Relaxed structures: R-3m RbDyO2(10-14) on I-42d CuGaS2(110)

3 cells of RbDyO2(10-14) on 2 of CuGaS2(110), with [20-2-1] along [1-10]; the film is strained by +0.6% and −1.4% in the plane and +0.6% along its normal. The learned potential PET-MAD placed the film on the substrate, for up to three pairs of terminations. DFT then relaxed up to 6 Å on each side of the interface, with the rest of the substrate held and the rest of the film rigid, and the same atoms of each slab alone.

The interface (24 Cu, 24 Dy, 24 Ga, 48 O, 24 Rb and 48 S atoms), relaxed in r2SCAN+rVV10:
192
Lattice="4.3727 6.0972 0 -8.5019 6.0972 0 0 0 56" pbc="T T F"
S -3.189 2.337 6.787
S -5.254 8.434 6.787
S -7.486 5.406 7.111
S -1.048 5.406 7.111
Cu -1.369 3.237 7.64
Ga -5.573 6.471 7.632
Ga 0.864 6.471 7.632
Cu -3.434 9.334 7.64
Cu -6.149 8.968 8.808
Cu 0.289 8.968 8.808
S 0.088 2.283 9.019
S -4.242 5.25 8.986
S 2.195 5.25 8.986
Ga -2.126 6.092 8.984
Ga 4.312 6.092 8.984
S -1.976 8.38 9.019
Cu -5.294 6.093 10.848
Cu 1.143 6.093 10.848
S -3.174 2.287 10.853
Ga -1.013 3.061 10.863
S -7.455 5.346 10.87
S -1.018 5.346 10.87
S -5.239 8.384 10.853
Ga -3.078 9.158 10.863
Cu 0 0 12.739
S 0.029 2.285 12.741
Ga -4.251 3.049 12.739
Ga 2.186 3.049 12.739
S -4.22 5.337 12.737
S 2.218 5.337 12.737
Cu -2.065 6.097 12.739
S -2.035 8.382 12.741
S -3.187 2.288 14.616
Cu -1.032 3.049 14.615
S -1.003 5.334 14.613
Ga -5.283 6.097 14.615
Ga 1.154 6.097 14.615
S -5.252 8.385 14.616
Cu -3.097 9.146 14.615
S -3.067 11.431 14.613
Ga 0 0 16.49
S 0.031 2.288 16.489
Cu -4.251 3.049 16.49
Cu 2.186 3.049 16.49
S -4.221 5.334 16.492
S 2.216 5.334 16.492
Ga -2.065 6.097 16.49
S -2.033 8.385 16.489
Ga -1.032 3.049 18.366
S -7.438 5.337 18.368
S -1.001 5.337 18.368
Cu -5.283 6.097 18.366
Cu 1.154 6.097 18.366
S -5.254 8.382 18.364
S 1.183 8.382 18.364
Ga -3.097 9.146 18.366
Cu 0 0 20.242
S 0.029 2.285 20.244
Ga -4.251 3.049 20.242
Ga 2.186 3.049 20.242
S -4.22 5.337 20.24
S 2.218 5.337 20.24
Cu -2.065 6.097 20.242
S -2.035 8.382 20.244
S -3.187 2.288 22.12
Cu -1.032 3.049 22.118
S -1.003 5.334 22.116
Ga -5.283 6.097 22.118
Ga 1.154 6.097 22.118
S -5.252 8.385 22.12
Cu -3.097 9.146 22.118
S -3.067 11.431 22.116
S -0.011 2.288 23.986
Cu 2.145 3.045 24.005
S -4.18 5.3 23.962
S 2.217 5.342 24.005
Ga -8.497 6.101 23.976
Ga -2.045 6.125 23.989
S -2.017 8.404 23.994
Cu 0.166 9.098 24.092
Ga -1.208 3.014 25.827
S -7.377 5.349 25.82
S -0.954 5.3 25.843
Cu -5.192 6.024 25.85
S -5.201 8.336 25.81
Ga -3.055 9.16 25.904
Cu 1.284 5.973 26.042
S 1.077 8.306 26.059
Ga 1.891 3.516 26.977
Cu -2.432 6.183 27.237
Cu 4.079 6.278 27.243
S 0.056 2.367 27.626
S -4.359 5.332 27.798
S -2.137 8.339 27.793
S 2.255 5.392 28.061
Ga 0.025 9.209 28.064
O 0.355 8.738 29.795
Rb -1.193 3.766 30.278
Rb -6.803 7.743 30.348
O 3.2 6.92 30.748
O -2.464 10.94 30.739
Rb -4.039 5.802 30.766
Dy 1.012 6.653 30.802
Dy -2 8.797 30.8
Dy -4.674 10.892 30.895
O 1.497 4.518 31.086
O -1.294 6.593 31.072
O -4.159 8.598 31.067
O 0.935 6.743 33.002
O -1.876 8.759 33.007
O -4.748 10.772 33.079
Rb -0.664 1.485 33.308
Rb -3.47 3.513 33.298
Dy 1.458 4.454 33.331
Rb -6.38 5.544 33.345
Dy -1.343 6.521 33.313
Dy -4.205 8.546 33.35
O -0.806 4.317 33.611
O -3.621 6.342 33.607
O -6.448 8.374 33.615
O 1.463 4.462 35.639
O -1.371 6.494 35.639
O -4.205 8.527 35.639
Dy -0.821 4.271 35.905
Dy -3.655 6.303 35.905
Rb 1.363 7.322 35.905
Dy -6.489 8.336 35.905
Rb -1.471 9.354 35.905
Rb -4.305 11.387 35.905
O -0.273 2.046 36.169
O -3.107 4.079 36.169
O -5.941 6.111 36.169
O -0.86 4.214 38.209
O -3.694 6.246 38.209
O -6.528 8.279 38.209
Dy -0.31 1.991 38.474
Dy -3.144 4.023 38.474
Rb 1.874 5.041 38.474
Dy -5.978 6.056 38.474
Rb -0.96 7.074 38.474
Rb -3.794 9.106 38.474
O 1.776 7.896 38.739
O -1.058 9.928 38.739
O -3.892 11.961 38.739
O -0.35 1.934 40.779
O -3.184 3.966 40.779
O -6.018 5.998 40.779
Rb -0.45 4.794 41.044
Rb -3.284 6.826 41.044
Dy 1.739 7.84 41.044
Rb -6.118 8.858 41.044
Dy -1.095 9.873 41.044
Dy -3.929 11.905 41.044
O 2.286 5.615 41.308
O -0.548 7.648 41.308
O -3.382 9.68 41.308
O 1.699 7.783 43.348
O -1.135 9.815 43.348
O -3.968 11.848 43.348
Rb 0.06 2.513 43.614
Rb -2.774 4.546 43.614
Dy 2.249 5.56 43.613
Rb -5.607 6.578 43.614
Dy -0.585 7.592 43.613
Dy -3.419 9.625 43.613
O -0.037 5.368 43.878
O -2.871 7.4 43.878
O -5.705 9.432 43.878
O 2.22 5.524 45.909
O -0.614 7.556 45.909
O -3.448 9.589 45.909
Rb -2.283 2.238 46.218
Rb -5.117 4.271 46.218
Dy -0.034 5.372 46.212
Rb -7.951 6.303 46.218
Dy -2.868 7.404 46.212
Dy -5.701 9.437 46.212
O 0.492 3.112 46.439
O -2.342 5.145 46.439
O -5.176 7.177 46.439
O -0.108 5.268 48.491
O -2.942 7.3 48.491
O -5.775 9.333 48.491
Dy 0.401 2.986 48.611
Dy -2.433 5.018 48.611
Dy -5.267 7.051 48.611
O -1.818 2.883 48.885
O -4.652 4.916 48.885
O -7.486 6.948 48.885
Rb 2.615 6.073 49.195
Rb -0.219 8.105 49.195
Rb -3.053 10.138 49.195

The strained slab of R-3m RbDyO2(10-14) alone (24 Dy, 48 O and 24 Rb atoms), relaxed in r2SCAN+rVV10:
96
Lattice="4.3727 6.0972 0 -8.5019 6.0972 0 0 0 32" pbc="T T F"
Rb -6.824 7.865 6.646
Rb -1.156 3.8 6.652
Rb -3.989 5.833 6.652
O -1.105 0.878 6.907
O -3.939 2.911 6.909
O -6.773 4.944 6.907
Dy 1.047 6.873 7.181
Dy -1.786 8.906 7.181
Dy -4.62 10.938 7.181
O 1.564 4.601 7.286
O -1.27 6.634 7.286
O -4.104 8.666 7.286
O 0.959 6.75 9.335
O -1.875 8.783 9.335
O -4.709 10.815 9.335
Rb -0.644 1.525 9.576
Rb -3.479 3.556 9.579
Dy 1.483 4.489 9.568
Rb -6.312 5.59 9.576
Dy -1.351 6.522 9.568
Dy -4.185 8.554 9.568
O -0.771 4.339 9.843
O -3.604 6.372 9.843
O -6.438 8.404 9.843
O 1.483 4.487 11.883
O -1.351 6.519 11.883
O -4.185 8.552 11.883
Dy -0.801 4.296 12.148
Dy -3.636 6.329 12.148
Rb 1.382 7.347 12.148
Dy -6.469 8.361 12.148
Rb -1.452 9.38 12.148
Rb -4.286 11.412 12.148
O -0.254 2.072 12.413
O -3.088 4.104 12.413
O -5.922 6.136 12.413
O -0.841 4.239 14.452
O -3.675 6.272 14.452
O -6.509 8.304 14.452
Dy -0.291 2.016 14.717
Dy -3.125 4.048 14.717
Rb 1.893 5.067 14.718
Dy -5.959 6.081 14.717
Rb -0.941 7.099 14.718
Rb -3.775 9.132 14.718
O 1.795 7.921 14.982
O -1.039 9.954 14.982
O -3.873 11.986 14.982
O -0.331 1.959 17.022
O -3.165 3.991 17.022
O -5.998 6.024 17.022
Rb -0.431 4.819 17.287
Rb -3.265 6.851 17.287
Dy 1.758 7.865 17.287
Rb -6.099 8.884 17.287
Dy -1.076 9.898 17.287
Dy -3.91 11.93 17.287
O 2.305 5.641 17.552
O -0.529 7.673 17.552
O -3.363 9.706 17.552
O 1.719 7.808 19.591
O -1.115 9.841 19.591
O -3.949 11.873 19.591
Rb 0.08 2.539 19.857
Rb -2.754 4.571 19.857
Dy 2.269 5.585 19.857
Rb -5.588 6.603 19.857
Dy -0.565 7.618 19.857
Dy -3.399 9.65 19.857
O -0.018 5.393 20.121
O -2.852 7.425 20.121
O -5.686 9.458 20.121
O 2.24 5.549 22.152
O -0.595 7.582 22.152
O -3.428 9.614 22.152
Rb -2.264 2.263 22.461
Rb -5.098 4.296 22.461
Dy -0.014 5.397 22.455
Rb -7.932 6.328 22.461
Dy -2.848 7.429 22.455
Dy -5.682 9.462 22.455
O 0.511 3.138 22.682
O -2.323 5.17 22.682
O -5.157 7.202 22.682
O -0.088 5.293 24.734
O -2.922 7.326 24.734
O -5.756 9.358 24.734
Dy 0.42 3.011 24.854
Dy -2.414 5.043 24.854
Dy -5.248 7.076 24.854
O -1.799 2.909 25.128
O -4.633 4.941 25.128
O -7.467 6.973 25.128
Rb 2.634 6.098 25.438
Rb -0.2 8.13 25.438
Rb -3.034 10.163 25.438
